Relaxed surfaces of GeVFe14 (Pm-3m)

Miller indices refer to the conventional cell with roughly a = 5.8 Å. A slab's termination, or an adsorbate's site, needn't be the most stable one. Unless it was free, the lattice is the bulk crystal's, which may come from another functional.

A (100) slab (28 Fe, 2 Ge and 2 V atoms, net moment 65.6 μB), relaxed in RPBE with the first 16 atoms held:
32
Lattice="5.7794 0 0 0 5.7794 0 0 0 24.6627" pbc="T T F"
Fe 1.414 1.414 6.028
Fe 4.365 1.414 6.028
Fe 1.414 4.365 6.028
Fe 4.365 4.365 6.028
Fe 2.89 0 7.421
Fe 0 2.89 7.421
V 2.89 2.89 7.434
Fe 0 0 7.457
Fe 1.456 1.456 8.897
Fe 4.323 1.456 8.897
Fe 1.456 4.323 8.897
Fe 4.323 4.323 8.897
Ge 0 0 10.353
Fe 2.89 0 10.353
Fe 0 2.89 10.353
Fe 2.89 2.89 10.353
Fe 1.458 1.458 11.821
Fe 4.321 1.458 11.821
Fe 1.458 4.321 11.821
Fe 4.321 4.321 11.821
Fe 0 0 13.233
Fe 2.89 0 13.241
Fe 0 2.89 13.241
V 2.89 2.89 13.207
Fe 1.439 1.439 14.708
Fe 4.341 1.439 14.708
Fe 1.439 4.341 14.708
Fe 4.341 4.341 14.708
Fe 2.89 2.89 15.992
Fe 2.89 0 16.084
Fe 0 2.89 16.084
Ge 0 0 16.239

A (100) slab with C added as an adsorbate (1 C, 56 Fe, 4 Ge and 4 V atoms, net moment 129.7 μB), relaxed in RPBE with the first 32 atoms held:
65
Lattice="5.7794 5.7794 0 -5.7794 5.7794 0 0 0 24.6627" pbc="T T F"
Ge 0 0 5.924
Ge 0 5.779 5.924
Fe 0 2.89 6.07
Fe -2.89 5.779 6.07
Fe 2.89 5.779 6.07
Fe 0 8.669 6.07
Fe -2.89 2.89 6.151
Fe 2.89 2.89 6.151
Fe -1.441 1.441 7.45
Fe 1.441 1.441 7.45
Fe -4.339 4.339 7.45
Fe -1.441 4.339 7.45
Fe 1.441 4.339 7.45
Fe 4.339 4.339 7.45
Fe -1.441 7.22 7.45
Fe 1.441 7.22 7.45
Fe 0 0 8.92
V -2.89 2.89 8.92
Fe 0 2.89 8.92
V 2.89 2.89 8.92
Fe -2.89 5.779 8.92
Fe 0 5.779 8.92
Fe 2.89 5.779 8.92
Fe 0 8.669 8.92
Fe -1.456 1.456 10.353
Fe 1.456 1.456 10.353
Fe -4.323 4.323 10.353
Fe -1.456 4.323 10.353
Fe 1.456 4.323 10.353
Fe 4.323 4.323 10.353
Fe -1.456 7.235 10.353
Fe 1.456 7.235 10.353
Ge 0 0 11.802
Fe -2.89 2.89 11.814
Fe 0 2.892 11.819
Fe 2.89 2.89 11.814
Fe -2.887 5.779 11.819
Ge 0 5.779 11.792
Fe 2.887 5.779 11.819
Fe 0 8.667 11.819
Fe -1.473 1.473 13.275
Fe 1.473 1.473 13.275
Fe -4.306 4.307 13.275
Fe -1.454 4.325 13.277
Fe 1.455 4.325 13.277
Fe 4.307 4.307 13.276
Fe -1.454 7.234 13.277
Fe 1.454 7.234 13.277
Fe 0.001 0.001 14.584
V -2.89 2.889 14.741
V 2.89 2.89 14.741
Fe -0.001 5.779 14.741
Fe 0 2.89 14.758
Fe -2.889 5.779 14.758
Fe 2.89 5.779 14.758
Fe 0 8.669 14.758
Fe -1.467 4.312 16.133
Fe 1.466 4.313 16.133
Fe -1.466 7.246 16.133
Fe 1.465 7.245 16.132
Fe -1.348 1.348 16.197
Fe 1.349 1.349 16.197
Fe -4.431 4.431 16.197
Fe 4.432 4.432 16.197
C 0.001 0.001 16.601

A (100) slab with O added as an adsorbate (56 Fe, 4 Ge, 1 O and 4 V atoms, net moment 131.3 μB), relaxed in RPBE with the first 32 atoms held:
65
Lattice="5.7794 5.7794 0 -5.7794 5.7794 0 0 0 24.6627" pbc="T T F"
Ge 0 0 5.924
Ge 0 5.779 5.924
Fe 0 2.89 6.07
Fe -2.89 5.779 6.07
Fe 2.89 5.779 6.07
Fe 0 8.669 6.07
Fe -2.89 2.89 6.151
Fe 2.89 2.89 6.151
Fe -1.441 1.441 7.45
Fe 1.441 1.441 7.45
Fe -4.339 4.339 7.45
Fe -1.441 4.339 7.45
Fe 1.441 4.339 7.45
Fe 4.339 4.339 7.45
Fe -1.441 7.22 7.45
Fe 1.441 7.22 7.45
Fe 0 0 8.92
V -2.89 2.89 8.92
Fe 0 2.89 8.92
V 2.89 2.89 8.92
Fe -2.89 5.779 8.92
Fe 0 5.779 8.92
Fe 2.89 5.779 8.92
Fe 0 8.669 8.92
Fe -1.456 1.456 10.353
Fe 1.456 1.456 10.353
Fe -4.323 4.323 10.353
Fe -1.456 4.323 10.353
Fe 1.456 4.323 10.353
Fe 4.323 4.323 10.353
Fe -1.456 7.235 10.353
Fe 1.456 7.235 10.353
Ge 0 0.001 11.807
Fe -2.89 2.889 11.795
Fe 0.001 2.889 11.817
Fe 2.89 2.891 11.805
Fe -2.89 5.78 11.817
Ge 0 5.781 11.807
Fe 2.89 5.778 11.817
Fe -0.001 8.668 11.817
Fe -1.461 4.316 13.278
Fe 1.467 4.311 13.279
Fe 1.464 7.241 13.28
Fe 4.315 7.241 13.28
Fe -4.307 7.25 13.278
Fe -1.472 7.25 13.278
Fe -1.467 10.09 13.279
Fe 1.461 10.095 13.278
Fe 0.003 0.005 14.709
V -2.89 2.892 14.657
Fe 0.007 2.89 14.74
V 2.89 2.892 14.748
Fe -2.89 5.779 14.736
Fe -0.003 5.784 14.709
Fe 2.89 5.767 14.743
Fe -0.007 8.669 14.74
Fe -1.382 4.379 16.173
Fe 1.349 4.4 16.168
Fe -4.366 7.159 16.153
Fe -1.413 7.159 16.153
Fe 1.412 7.172 16.157
Fe 4.368 7.172 16.157
Fe -1.349 10.179 16.168
Fe 1.382 10.159 16.173
O 2.89 8.662 16.63

A (100) slab (56 Fe, 4 Ge and 4 V atoms, net moment 130.9 μB), relaxed in RPBE with the first 32 atoms held:
64
Lattice="5.7794 5.7794 0 -5.7794 5.7794 0 0 0 24.6627" pbc="T T F"
Ge 0 0 5.924
Ge 0 5.779 5.924
Fe 0 2.89 6.07
Fe -2.89 5.779 6.07
Fe 2.89 5.779 6.07
Fe 0 8.669 6.07
Fe -2.89 2.89 6.151
Fe 2.89 2.89 6.151
Fe -1.441 1.441 7.45
Fe 1.441 1.441 7.45
Fe -4.339 4.339 7.45
Fe -1.441 4.339 7.45
Fe 1.441 4.339 7.45
Fe 4.339 4.339 7.45
Fe -1.441 7.22 7.45
Fe 1.441 7.22 7.45
Fe 0 0 8.92
V -2.89 2.89 8.92
Fe 0 2.89 8.92
V 2.89 2.89 8.92
Fe -2.89 5.779 8.92
Fe 0 5.779 8.92
Fe 2.89 5.779 8.92
Fe 0 8.669 8.92
Fe -1.456 1.456 10.353
Fe 1.456 1.456 10.353
Fe -4.323 4.323 10.353
Fe -1.456 4.323 10.353
Fe 1.456 4.323 10.353
Fe 4.323 4.323 10.353
Fe -1.456 7.235 10.353
Fe 1.456 7.235 10.353
Ge 0 0.004 11.804
Fe -2.89 2.891 11.809
Fe 0 2.886 11.816
Fe 2.89 2.891 11.809
Fe -2.89 5.778 11.817
Ge 0 5.783 11.804
Fe 2.89 5.778 11.817
Fe 0 8.666 11.816
Fe -1.457 4.313 13.275
Fe 1.457 4.313 13.275
Fe -4.307 7.246 13.276
Fe -1.473 7.246 13.276
Fe 1.473 7.246 13.275
Fe 4.307 7.246 13.275
Fe -1.457 10.092 13.275
Fe 1.457 10.092 13.275
Fe 0 0.015 14.699
V -2.89 2.893 14.746
Fe 0 2.885 14.748
V 2.89 2.893 14.746
Fe -2.89 5.758 14.745
Fe 0 5.795 14.699
Fe 2.89 5.759 14.745
Fe 0 8.665 14.748
Fe -4.289 7.187 16.135
Fe -1.49 7.187 16.135
Fe 1.489 7.189 16.135
Fe 4.291 7.189 16.135
Fe -1.341 4.37 16.159
Fe 1.34 4.369 16.158
Fe -1.34 10.148 16.158
Fe 1.341 10.149 16.159

A (100) slab with O added as an adsorbate (56 Fe, 4 Ge, 1 O and 4 V atoms, net moment 131.2 μB), relaxed in RPBE with the first 32 atoms held:
65
Lattice="5.7794 5.7794 0 -5.7794 5.7794 0 0 0 24.6627" pbc="T T F"
Ge 0 0 5.924
Ge 0 5.779 5.924
Fe 0 2.89 6.07
Fe -2.89 5.779 6.07
Fe 2.89 5.779 6.07
Fe 0 8.669 6.07
Fe -2.89 2.89 6.151
Fe 2.89 2.89 6.151
Fe -1.441 1.441 7.45
Fe 1.441 1.441 7.45
Fe -4.339 4.339 7.45
Fe -1.441 4.339 7.45
Fe 1.441 4.339 7.45
Fe 4.339 4.339 7.45
Fe -1.441 7.22 7.45
Fe 1.441 7.22 7.45
Fe 0 0 8.92
V -2.89 2.89 8.92
Fe 0 2.89 8.92
V 2.89 2.89 8.92
Fe -2.89 5.779 8.92
Fe 0 5.779 8.92
Fe 2.89 5.779 8.92
Fe 0 8.669 8.92
Fe -1.456 1.456 10.353
Fe 1.456 1.456 10.353
Fe -4.323 4.323 10.353
Fe -1.456 4.323 10.353
Fe 1.456 4.323 10.353
Fe 4.323 4.323 10.353
Fe -1.456 7.235 10.353
Fe 1.456 7.235 10.353
Ge 0 0 11.814
Fe -2.889 2.89 11.806
Fe 0 2.889 11.818
Fe 2.889 2.889 11.798
Fe -2.89 5.779 11.818
Ge 0.001 5.781 11.796
Fe 2.888 5.78 11.818
Fe 0 8.668 11.818
Fe 1.469 1.469 13.282
Fe -1.46 4.319 13.274
Fe 1.452 4.326 13.277
Fe 4.309 4.309 13.28
Fe -1.454 7.231 13.277
Fe 1.464 7.243 13.276
Fe 4.304 7.253 13.281
Fe 1.474 10.083 13.281
Fe 0 0 14.674
V -2.888 2.892 14.747
Fe -0.01 2.89 14.741
V 2.89 2.89 14.663
Fe -2.889 5.769 14.741
Fe 0.002 5.781 14.74
Fe 2.888 5.785 14.741
Fe 0.006 8.668 14.741
Fe 1.432 4.336 16.138
Fe -1.423 4.356 16.135
Fe -1.444 7.212 16.138
Fe 1.442 7.222 16.13
Fe 1.359 1.359 16.192
Fe 4.422 4.422 16.202
Fe 4.435 7.103 16.19
Fe 1.323 10.214 16.19
O 2.878 2.878 16.642

A (100) slab (56 Fe, 4 Ge and 4 V atoms, net moment 131.1 μB), relaxed in RPBE with the first 32 atoms held:
64
Lattice="5.7794 5.7794 0 -5.7794 5.7794 0 0 0 24.6627" pbc="T T F"
Ge 0 0 5.924
Ge 0 5.779 5.924
Fe 0 2.89 6.07
Fe -2.89 5.779 6.07
Fe 2.89 5.779 6.07
Fe 0 8.669 6.07
Fe -2.89 2.89 6.151
Fe 2.89 2.89 6.151
Fe -1.441 1.441 7.45
Fe 1.441 1.441 7.45
Fe -4.339 4.339 7.45
Fe -1.441 4.339 7.45
Fe 1.441 4.339 7.45
Fe 4.339 4.339 7.45
Fe -1.441 7.22 7.45
Fe 1.441 7.22 7.45
Fe 0 0 8.92
V -2.89 2.89 8.92
Fe 0 2.89 8.92
V 2.89 2.89 8.92
Fe -2.89 5.779 8.92
Fe 0 5.779 8.92
Fe 2.89 5.779 8.92
Fe 0 8.669 8.92
Fe -1.456 1.456 10.353
Fe 1.456 1.456 10.353
Fe -4.323 4.323 10.353
Fe -1.456 4.323 10.353
Fe 1.456 4.323 10.353
Fe 4.323 4.323 10.353
Fe -1.456 7.235 10.353
Fe 1.456 7.235 10.353
Ge 0 0 11.814
Fe -2.89 2.89 11.809
Fe 0 2.89 11.817
Fe 2.89 2.89 11.808
Fe -2.889 5.779 11.817
Ge 0 5.779 11.792
Fe 2.889 5.779 11.818
Fe 0 8.668 11.817
Fe -1.476 1.476 13.277
Fe 1.476 1.476 13.277
Fe -4.304 4.303 13.277
Fe -1.458 4.322 13.273
Fe 1.458 4.321 13.273
Fe 4.303 4.303 13.277
Fe -1.458 7.237 13.273
Fe 1.458 7.237 13.273
Fe -0.001 0 14.643
Fe 0.001 5.778 14.726
V -2.888 8.667 14.748
V 2.889 8.669 14.749
Fe -0.001 2.889 14.751
Fe -2.892 5.779 14.751
Fe 2.889 5.779 14.751
Fe 0 8.67 14.752
Fe -1.458 4.323 16.116
Fe 1.456 4.32 16.117
Fe -1.457 7.234 16.117
Fe 1.456 7.237 16.118
Fe -4.445 7.112 16.187
Fe 4.438 7.118 16.186
Fe -1.334 10.223 16.187
Fe 1.335 10.221 16.188
